Relaxed structures: K6O2ClBr

In K6O2ClBr, every K atom was replaced by Na, Rb or Cs. Each began in the structure of K6O2ClBr, and the atoms and the lattice relaxed within its symmetry.

K6O2ClBr (Cmmm), relaxed in PBEsol (VASP):
{"group": "Cmmm", "cell": {"a": 10.158, "b": 10.191, "c": 5.223}, "sites": [["Br", "2a", 0, 0, 0], ["Cl", "2b", 0, 0.5, 0], ["K", "4e", 0.25, 0.25, 0], ["K", "4h", 0.1973, 0.5, 0.5], ["K", "4j", 0, 0.2024, 0.5], ["O", "4f", 0.25, 0.25, 0.5]]}

K6O2ClBr (Cmmm), relaxed in HSE06 (VASP):
{"group": "Cmmm", "cell": {"a": 10.296, "b": 10.331, "c": 5.258}, "sites": [["Br", "2a", 0, 0, 0], ["Cl", "2b", 0, 0.5, 0], ["K", "4e", 0.25, 0.25, 0], ["K", "4h", 0.2029, 0.5, 0.5], ["K", "4j", 0, 0.2079, 0.5], ["O", "4f", 0.25, 0.25, 0.5]]}

Na6O2ClBr (Cmmm), relaxed in r2SCAN (VASP):
{"group": "Cmmm", "cell": {"a": 8.994, "b": 9.007, "c": 4.492}, "sites": [["Br", "2a", 0, 0, 0], ["Cl", "2b", 0, 0.5, 0], ["Na", "4e", 0.25, 0.25, 0], ["Na", "4h", 0.2369, 0.5, 0.5], ["Na", "4j", 0, 0.244, 0.5], ["O", "4f", 0.25, 0.25, 0.5]]}

Rb6O2ClBr (Cmmm), relaxed in HSE06 (VASP):
{"group": "Cmmm", "cell": {"a": 10.786, "b": 10.816, "c": 5.589}, "sites": [["Br", "2a", 0, 0, 0], ["Cl", "2b", 0, 0.5, 0], ["O", "4f", 0.25, 0.25, 0.5], ["Rb", "4e", 0.25, 0.25, 0], ["Rb", "4h", 0.1919, 0.5, 0.5], ["Rb", "4j", 0, 0.1971, 0.5]]}

Cs6O2ClBr (Cmmm), unstable to distortion according to a learned potential, relaxed in HSE06 (VASP):
{"group": "Cmmm", "cell": {"a": 11.21, "b": 11.238, "c": 5.993}, "sites": [["Br", "2a", 0, 0, 0], ["Cl", "2b", 0, 0.5, 0], ["Cs", "4e", 0.25, 0.25, 0], ["Cs", "4h", 0.1819, 0.5, 0.5], ["Cs", "4j", 0, 0.1865, 0.5], ["O", "4f", 0.25, 0.25, 0.5]]}

Rb6O2ClBr (Cmmm), held on the lattice of K6O2ClBr, relaxed in r2SCAN (VASP):
{"group": "Cmmm", "cell": {"a": 10.214, "b": 10.24, "c": 5.243}, "sites": [["Br", "2a", 0, 0, 0], ["Cl", "2b", 0, 0.5, 0], ["O", "4f", 0.25, 0.25, 0.5], ["Rb", "4e", 0.25, 0.25, 0], ["Rb", "4h", 0.1853, 0.5, 0.5], ["Rb", "4j", 0, 0.1938, 0.5]]}

Rb6O2ClBr (Cmmm), held on the lattice of K6O2ClBr, relaxed in PBEsol (VASP):
{"group": "Cmmm", "cell": {"a": 10.158, "b": 10.191, "c": 5.223}, "sites": [["Br", "2a", 0, 0, 0], ["Cl", "2b", 0, 0.5, 0], ["O", "4f", 0.25, 0.25, 0.5], ["Rb", "4e", 0.25, 0.25, 0], ["Rb", "4h", 0.1827, 0.5, 0.5], ["Rb", "4j", 0, 0.1902, 0.5]]}

Rb6O2ClBr (Cmmm), held on the lattice of K6O2ClBr, relaxed in HSE06 (VASP):
{"group": "Cmmm", "cell": {"a": 10.294, "b": 10.33, "c": 5.259}, "sites": [["Br", "2a", 0, 0, 0], ["Cl", "2b", 0, 0.5, 0], ["O", "4f", 0.25, 0.25, 0.5], ["Rb", "4e", 0.25, 0.25, 0], ["Rb", "4h", 0.1881, 0.5, 0.5], ["Rb", "4j", 0, 0.1954, 0.5]]}
